Relaxed structures: Fm-3m Pt(100) on Fm-3m ScSe(100)

10 cells of Pt(100) on 5 of ScSe(100), with [021] along [01-3]; the film is strained by −2.0% and −2.0% in the plane and +3.1% along its normal. The learned potential PET-MAD placed the film on the substrate, for up to three pairs of terminations. DFT then relaxed up to 6 Å on each side of the interface, with the rest of the substrate held and the rest of the film rigid, and the same atoms of each slab alone.

The interface (Pt60Sc25Se25), relaxed in r2SCAN+rVV10:
110
Lattice="3.8564 7.7129 0 -7.7129 3.8564 0 0 0 38.4" pbc="T T F"
Se -1.93 1.918 7.174
Se -5.786 5.774 7.174
Se -1.93 5.774 7.174
Se 1.926 5.774 7.174
Se -1.93 9.631 7.174
Sc -3.858 3.846 7.53
Sc -0.002 3.846 7.53
Sc -3.858 7.703 7.53
Sc -0.002 7.703 7.53
Sc -3.858 11.559 7.53
Sc -1.929 1.918 9.956
Sc -5.785 5.774 9.956
Sc -1.929 5.774 9.956
Sc 1.928 5.774 9.956
Sc -1.929 9.631 9.956
Se -3.859 3.847 10.097
Se -0.003 3.847 10.097
Se -3.859 7.703 10.097
Se -0.003 7.703 10.097
Se -3.859 11.56 10.097
Sc 0 0 12.746
Se -1.928 1.928 12.746
Sc -3.856 3.856 12.746
Sc 0 3.856 12.746
Se -5.785 5.785 12.746
Se -1.928 5.785 12.746
Se 1.928 5.785 12.746
Sc -3.856 7.713 12.746
Sc 0 7.713 12.746
Se -1.928 9.641 12.746
Sc -1.926 1.921 15.519
Se -3.851 3.859 15.474
Se -0.004 3.856 15.473
Sc -1.927 5.794 15.496
Sc 1.92 5.784 15.508
Se -3.857 7.718 15.473
Se 0.001 7.713 15.471
Sc -1.919 9.642 15.512
Se -3.854 11.565 15.474
Sc -5.785 5.785 15.585
Se -1.889 1.898 18.139
Se 1.911 5.732 18.132
Se -1.98 5.82 18.123
Se -1.884 9.688 18.135
Se -5.801 5.782 18.18
Sc -3.772 3.829 19.084
Sc -0.125 3.955 19.147
Sc 3.805 7.61 19.081
Sc -3.774 7.803 19.13
Sc 0.003 7.663 19.305
Pt 1.101 5.971 21.137
Pt -1.634 6.396 21.108
Pt -1.991 3.696 21.189
Pt 1.532 8.713 21.186
Pt -1.217 9.136 21.163
Pt -3.914 9.505 21.199
Pt -4.33 6.793 21.343
Pt 0.706 3.283 21.379
Pt -4.681 4.114 21.367
Pt -7.355 4.468 21.394
Pt -0.063 7.551 23.182
Pt -0.849 2.167 23.347
Pt -3.524 2.518 23.288
Pt -0.449 4.889 23.271
Pt -3.113 5.242 23.32
Pt 2.611 7.164 23.296
Pt -2.731 7.942 23.266
Pt -5.45 8.35 23.327
Pt -2.375 10.615 23.343
Pt -5.832 5.627 23.413
Pt 0.716 3.339 25.346
Pt -1.982 3.705 25.322
Pt -4.676 4.063 25.347
Pt 1.095 6.034 25.306
Pt -1.578 6.4 25.301
Pt -4.272 6.787 25.341
Pt 1.461 8.713 25.311
Pt -1.217 9.073 25.306
Pt -3.916 9.48 25.323
Pt -7.404 4.467 25.352
Pt -0.828 2.156 27.328
Pt -3.527 2.542 27.328
Pt -0.442 4.856 27.328
Pt -3.142 5.241 27.328
Pt -5.841 5.627 27.328
Pt 2.643 7.17 27.328
Pt -0.056 7.555 27.328
Pt -2.756 7.941 27.328
Pt -5.455 8.327 27.328
Pt -2.37 10.64 27.328
Pt 0.714 3.313 29.348
Pt -1.985 3.698 29.348
Pt -4.685 4.084 29.348
Pt -7.384 4.47 29.348
Pt 1.1 6.012 29.348
Pt -1.6 6.398 29.348
Pt -4.299 6.784 29.348
Pt 1.485 8.712 29.348
Pt -1.214 9.097 29.348
Pt -3.914 9.483 29.348
Pt -0.828 2.158 31.319
Pt -3.527 2.543 31.319
Pt -0.442 4.857 31.319
Pt -3.142 5.243 31.319
Pt -5.841 5.629 31.319
Pt 2.643 7.171 31.319
Pt -0.056 7.557 31.319
Pt -2.756 7.942 31.319
Pt -5.455 8.328 31.319
Pt -2.37 10.642 31.319

The strained slab of Fm-3m Pt(100) alone (Pt60), relaxed in r2SCAN+rVV10:
60
Lattice="3.8564 7.7129 0 -7.7129 3.8564 0 0 0 23.04" pbc="T T F"
Pt 0.722 3.32 6.541
Pt -1.977 3.706 6.541
Pt -4.677 4.091 6.541
Pt -7.376 4.477 6.541
Pt 1.108 6.019 6.541
Pt -1.592 6.405 6.541
Pt -4.291 6.791 6.541
Pt 1.493 8.719 6.541
Pt -1.206 9.105 6.541
Pt -3.906 9.49 6.541
Pt -0.821 2.162 8.511
Pt -3.521 2.547 8.511
Pt -0.435 4.861 8.511
Pt -3.135 5.247 8.511
Pt -5.834 5.633 8.511
Pt 2.65 7.175 8.511
Pt -0.05 7.561 8.511
Pt -2.749 7.947 8.511
Pt -5.449 8.332 8.511
Pt -2.364 10.646 8.511
Pt 0.721 3.317 10.519
Pt -1.979 3.702 10.519
Pt -4.678 4.088 10.519
Pt -7.378 4.474 10.519
Pt 1.106 6.016 10.519
Pt -1.593 6.402 10.519
Pt -4.293 6.788 10.519
Pt 1.492 8.716 10.519
Pt -1.208 9.101 10.519
Pt -3.907 9.487 10.519
Pt -0.822 2.159 12.526
Pt -3.522 2.544 12.526
Pt -0.436 4.858 12.526
Pt -3.136 5.244 12.526
Pt -5.835 5.629 12.526
Pt 2.649 7.172 12.526
Pt -0.051 7.557 12.526
Pt -2.75 7.943 12.526
Pt -5.45 8.329 12.526
Pt -2.365 10.643 12.526
Pt 0.72 3.315 14.546
Pt -1.98 3.701 14.546
Pt -4.679 4.086 14.546
Pt -7.379 4.472 14.546
Pt 1.106 6.014 14.546
Pt -1.594 6.4 14.546
Pt -4.293 6.786 14.546
Pt 1.491 8.714 14.546
Pt -1.208 9.1 14.546
Pt -3.908 9.485 14.546
Pt -0.822 2.16 16.517
Pt -3.522 2.546 16.517
Pt -0.436 4.859 16.517
Pt -3.136 5.245 16.517
Pt -5.835 5.631 16.517
Pt 2.649 7.173 16.517
Pt -0.051 7.559 16.517
Pt -2.75 7.945 16.517
Pt -5.45 8.33 16.517
Pt -2.365 10.644 16.517
